Relaxed surfaces of LiTc4MoLa5KO18 (P1)

Miller indices refer to the conventional cell with roughly a = 5.6 Å, b = 5.6 Å, c = 12.6 Å, alpha = 77.0°, beta = 77.1°, gamma = 90.0°. A slab's termination, or an adsorbate's site, needn't be the most stable one. Unless it was free, the lattice is the bulk crystal's, which may come from another functional.

A (001) slab (1 K, 5 La, 1 Li, 1 Mo, 18 O and 4 Tc atoms, net moment 3 μB), relaxed in r2SCAN with the first 10 atoms held:
30
Lattice="5.6286 0 0 -0.0096 5.6238 0 0 0 25.8523" pbc="T T F"
O 3.241 5.501 11.763
La 0.006 0.174 11.882
O 5.203 2.745 11.851
La 2.748 3.071 11.91
O 1.619 1.697 13.516
O 1.056 4.448 13.523
Tc 5.595 2.788 13.799
Li 2.786 5.604 13.796
O 4.49 1.147 14.102
O 3.951 3.885 14.105
K 5.548 5.513 7.702
O 2.604 0.284 7.786
O 0.371 2.815 7.845
La 2.642 2.54 8.028
O 3.893 3.954 9.537
O 4.378 1.248 9.645
Mo 5.577 2.813 9.785
Tc 2.823 5.622 9.805
O 1.649 1.64 10.118
O 1.207 4.396 10.114
La 2.834 2.581 15.739
O 0.416 2.857 15.736
La 5.529 5.432 15.763
O 2.375 5.6 15.803
O 4.218 1.261 17.354
O 4.134 4.072 17.365
Tc 0.013 2.691 17.732
Tc 2.677 5.493 17.659
O 1.387 1.312 17.902
O 1.332 4.136 17.932

A (001) slab (1 K, 5 La, 1 Li, 1 Mo, 18 O and 4 Tc atoms, net moment 3.7 μB), relaxed in r2SCAN with the first 10 atoms held:
30
Lattice="5.6286 0 0 -0.0096 5.6238 0 0 0 25.8485" pbc="T T F"
O 1.619 1.697 11.76
O 1.056 4.448 11.766
Tc 5.595 2.788 12.042
Li 2.786 5.604 12.039
O 4.49 1.147 12.346
O 3.951 3.885 12.348
La 2.828 2.535 13.896
La 5.59 5.432 13.929
O 0.383 2.804 14.034
O 2.347 0.045 14.076
O 4.22 1.46 7.966
O 4.192 4.293 7.954
Tc 2.869 0.094 8.212
Mo 5.523 2.901 8.165
O 1.427 1.513 8.489
O 1.353 4.321 8.479
La 0.025 0.138 10.073
O 5.194 2.752 10.097
La 2.725 3.007 10.094
O 3.192 5.562 10.077
O 4.404 1.113 15.72
O 3.993 3.998 15.695
Tc 2.714 5.562 16.025
Tc 5.591 2.769 16.062
O 1.517 1.502 16.24
O 1.06 4.445 16.276
La 5.399 0.179 17.783
O 5.351 2.546 18
O 3.179 5.561 18.007
K 2.7 2.874 18.119

A (114) slab (4 K, 20 La, 4 Li, 4 Mo, 72 O and 16 Tc atoms, net moment 12 μB), relaxed in r2SCAN with the first 48 atoms held:
120
Lattice="7.9634 0 0 0.0106 16.8648 0 0 0 27.1348" pbc="T T F"
O 0.034 1.44 11.74
O 7.946 12.405 11.809
La 3.773 9.818 11.978
La 7.849 9.822 12.02
O 3.931 7.486 12.114
Tc 1.98 12.649 12.129
K 7.952 15.471 12.108
Tc 1.99 1.354 12.194
Mo 5.979 1.36 12.159
O 0.053 6.519 12.246
Tc 1.993 6.998 12.168
Li 5.971 6.989 12.173
Tc 5.95 12.663 12.158
La 3.897 15.499 12.157
La 4.097 4.121 12.326
O 3.975 12.869 12.301
La 0.223 4.131 12.355
O 3.968 1.388 12.62
O 2.394 5.425 13.343
O 1.873 10.974 13.281
O 6.218 3.024 13.373
O 6.333 8.618 13.426
O 6.228 14.131 13.414
O 1.847 16.682 13.411
O 1.59 2.561 13.709
O 6.116 11.412 13.706
O 1.68 13.807 13.749
O 5.594 5.771 13.816
O 1.709 8.186 13.796
O 6.206 0.216 13.872
O 4.023 15.487 14.543
O 3.961 9.587 14.612
La 3.864 7.004 14.823
La 7.752 7 14.781
O 7.909 4.668 14.916
Tc 5.959 9.831 14.932
K 3.967 12.653 14.911
O 4.031 3.701 15.048
Li 1.985 4.17 14.975
Tc 5.971 4.18 14.971
Tc 1.965 9.845 14.961
La 7.875 12.681 14.959
Mo 2.005 15.406 14.962
Tc 5.979 15.4 14.996
La 0.112 1.303 15.129
O 7.954 10.05 15.103
La 4.202 1.313 15.158
O 7.957 15.434 15.423
O 6.113 14.197 8.039
O 1.623 2.671 8.243
O 6.117 0.254 8.32
O 5.707 11.533 8.358
O 1.842 13.629 8.443
O 6.086 5.971 8.504
K 3.903 1.318 8.821
O 3.973 4.172 9.144
La 7.762 12.669 9.193
O 3.972 15.334 9.211
Tc 5.962 15.534 9.221
Tc 5.957 9.844 9.257
La 3.98 12.802 9.25
Tc 1.983 15.399 9.311
La 0.001 1.21 9.413
Mo 2.034 4.024 9.355
O 3.974 9.282 9.428
O 7.919 10.262 9.44
O 7.97 15.633 9.433
Tc 5.915 4.249 9.485
La 4.255 7.014 9.623
Li 1.899 9.898 9.597
La 7.904 6.842 9.689
O 0.011 4.292 9.785
O 2.145 0.222 10.499
O 5.823 2.559 10.549
O 2.219 5.839 10.537
O 6.281 8.173 10.493
O 2.389 11.446 10.591
O 5.864 13.838 10.557
O 1.59 8.512 10.93
O 5.738 16.569 11.021
O 2.199 3.16 11.147
O 5.715 5.324 11.053
O 5.667 10.976 11.126
O 2.141 14.293 11.12
O 5.796 8.103 15.931
O 2.231 0.283 16.119
O 2.152 5.805 16.098
O 2.182 11.337 16.148
O 5.939 13.739 16.089
O 6.368 2.607 16.203
O 2.144 8.564 16.535
O 5.758 11.032 16.578
O 2.223 14.295 16.608
O 5.477 16.537 16.567
O 1.653 2.959 16.657
O 5.728 5.275 16.67
La 7.952 4.308 17.438
Li 6.075 1.206 17.534
La 3.675 4.166 17.496
O 7.881 6.846 17.486
O 0.048 12.635 17.506
Tc 1.931 6.866 17.649
O 0.059 0.856 17.748
Mo 6.021 12.716 17.722
Tc 2.024 1.224 17.78
O 3.942 1.875 17.77
Tc 5.846 7.056 17.83
La 3.946 9.837 17.759
Tc 2.084 12.506 17.831
O 3.859 6.959 17.913
K 7.959 9.807 17.927
O 4.11 12.619 18.025
La 3.93 15.174 18.124
La 0.302 15.266 18.081
O 1.819 5.169 18.647
O 5.751 8.7 18.742
O 2.215 10.873 18.813
O 6.137 14.315 18.791
O 2.284 16.611 18.932
O 1.95 13.917 19.116

A (100) slab (2 K, 10 La, 2 Li, 2 Mo, 36 O and 8 Tc atoms, net moment 8 μB), relaxed in r2SCAN with the first 21 atoms held:
60
Lattice="5.6238 0 0 -2.8402 12.215 0 0 0 26.531" pbc="T T F"
La 2.995 0.064 11.341
Mo 2.787 10.261 11.785
O 1.644 1.902 11.996
K -0.095 8.329 12.206
O 4.516 2.023 12.541
O 2.862 4.445 12.718
Tc 2.74 6.41 12.675
O 2.754 8.423 12.654
O -1.249 10.948 12.926
La -0.272 4.38 13.231
O 1.579 10.973 13.3
Li 2.797 2.564 13.62
La 0.264 0.718 14.009
O 1.289 6.336 14.105
O 4.077 6.396 14.21
O 2.693 0.688 14.527
Tc -0.015 10.93 14.545
O 1.075 3.13 14.681
O 0.009 8.891 14.686
La 2.671 9.038 14.995
O 3.96 3.25 15.202
O 1.896 9.363 8.215
Li 2.759 1.13 8.534
O -0.099 11.47 8.707
O 1.441 5.304 8.845
La -2.568 11.472 8.761
O 4.088 5.263 8.889
O -0.113 7.608 9.134
Tc 0.191 9.514 9.144
O 1.097 1.524 9.201
La 2.778 7.28 9.318
O 3.894 1.79 9.805
Tc -0.045 5.737 9.896
O -1.631 9.755 10.23
La 2.693 3.771 10.396
O 1.147 9.999 10.706
Tc 0.006 1.922 10.816
O 0.061 3.927 10.809
O 2.722 12.132 10.977
O 1.435 6.388 11.197
O 4.144 6.329 11.277
Tc -0.068 7.095 15.477
O -1.748 11.001 15.515
La 2.576 5.014 15.835
O 1.273 11.018 16.098
O -0.024 5.224 16.317
O -0.086 1.145 16.4
Tc -0.022 3.141 16.364
O 1.571 7.555 16.578
La 2.981 1.515 16.855
Mo -2.569 11.476 17.231
O 1.626 3.31 17.392
Tc 3.339 7.615 17.749
O 3.183 9.622 17.668
O 4.467 3.159 17.98
O 3.105 5.715 18.056
O -1.259 12.14 18.243
K 0.305 9.669 18.265
La -0.33 5.221 18.648
O -0.818 7.462 18.953

A (1-13) slab (4 K, 20 La, 4 Li, 4 Mo, 72 O and 16 Tc atoms, net moment 14 μB), relaxed in r2SCAN with the first 48 atoms held:
120
Lattice="7.9498 0 0 -0.0439 16.8557 0 0 0 26.527" pbc="T T F"
O 3.893 9.89 11.355
La 4.115 7.214 11.743
O 3.886 15.07 11.657
K 3.887 1.348 11.838
O 3.946 3.92 11.787
Tc 1.998 4.183 11.835
Mo 5.944 4.174 11.815
La 0.127 7.118 11.8
Tc 1.949 9.799 11.834
Li 5.934 9.794 11.835
Tc 1.886 15.402 11.841
La 7.877 1.334 11.928
O 0.013 4.624 11.944
La 7.764 12.368 11.893
La 3.816 12.457 11.85
Tc 5.871 15.414 11.871
O 7.85 15.685 11.905
O 0.007 9.745 12.316
O 5.76 0.114 13.04
O 1.618 2.613 13.031
O 2.345 8.225 13.003
O 5.662 11.489 13.023
O 1.835 13.705 12.967
O 5.62 5.778 13.089
O 2.255 11.004 13.446
O 5.828 14.189 13.438
O 2.207 16.576 13.445
O 6.25 2.993 13.48
O 2.211 5.258 13.482
O 5.541 8.567 13.493
O 7.871 7.068 14.164
O 7.864 12.248 14.466
O 7.924 1.098 14.596
Mo 1.973 1.352 14.625
Tc 5.976 1.361 14.644
La 4.106 4.296 14.609
La 0.144 4.392 14.552
Li 1.962 6.972 14.644
Tc 5.927 6.977 14.643
Tc 5.864 12.58 14.65
K 7.822 15.382 14.647
La 3.792 9.546 14.702
La 7.794 9.635 14.659
Tc 1.9 12.593 14.68
O 3.879 12.863 14.714
La 3.861 15.368 14.737
O 3.991 1.802 14.753
O 3.985 6.923 15.126
O 5.676 2.966 8.006
O 2.39 5.424 7.98
O 6.118 8.809 8.033
O 2.153 10.503 8.002
O 5.759 14.499 8.049
O 1.921 16.329 8.139
K 7.878 4.149 8.673
O 7.914 12.725 8.678
La 0.166 10.133 8.845
O 0.031 6.875 8.937
Tc 5.954 12.689 8.939
O 7.858 1.138 8.968
O 3.88 1.32 9.03
Mo 1.993 6.87 9.015
La 4.063 10.032 8.951
La 7.807 15.219 9.025
Tc 1.896 1.121 9.119
Tc 5.889 1.452 9.094
Tc 6.007 7.231 9.05
La 3.861 15.211 9.121
La 3.924 3.999 9.166
O 3.944 7.485 9.17
Li 1.923 12.5 9.162
O 3.954 12.689 9.402
O 1.86 2.969 10.129
O 5.64 5.428 10.148
O 6.242 11.086 10.114
O 1.715 14.312 10.22
O 5.831 16.5 10.177
O 1.601 8.577 10.301
O 6.137 2.466 10.697
O 2.217 5.908 10.737
O 6.169 8.049 10.749
O 1.618 11.419 10.744
O 1.867 0.269 10.816
O 6.247 13.818 10.779
O 1.759 3.057 15.742
O 1.757 8.695 15.748
O 5.819 10.822 15.702
O 6.273 5.362 15.759
O 1.786 14.225 15.791
O 5.572 16.582 15.78
O 6.263 8.206 16.207
O 2.266 0.148 16.264
O 6.171 2.479 16.287
O 1.854 11.381 16.268
O 6.131 13.755 16.304
O 1.599 5.689 16.422
O 3.878 4.114 17.117
La 4.057 1.536 17.347
Li 5.953 4.269 17.33
O 3.93 9.498 17.337
Tc 1.822 3.954 17.43
Tc 1.893 9.556 17.417
Tc 5.907 9.919 17.413
Tc 1.898 15.255 17.414
La 7.924 1.376 17.457
La 3.834 6.741 17.488
O 7.906 9.924 17.543
La 7.879 12.57 17.453
O 3.876 15.287 17.512
Mo 5.883 15.584 17.46
O -0.042 15.707 17.511
La 7.703 6.706 17.609
K 3.842 12.609 17.751
O -0.005 4.106 17.948
O 5.89 0.474 18.417
O 2.015 2.218 18.366
O 1.836 7.99 18.449
O 5.727 6.324 18.484
O 5.977 11.402 18.509
O 1.541 13.734 18.514
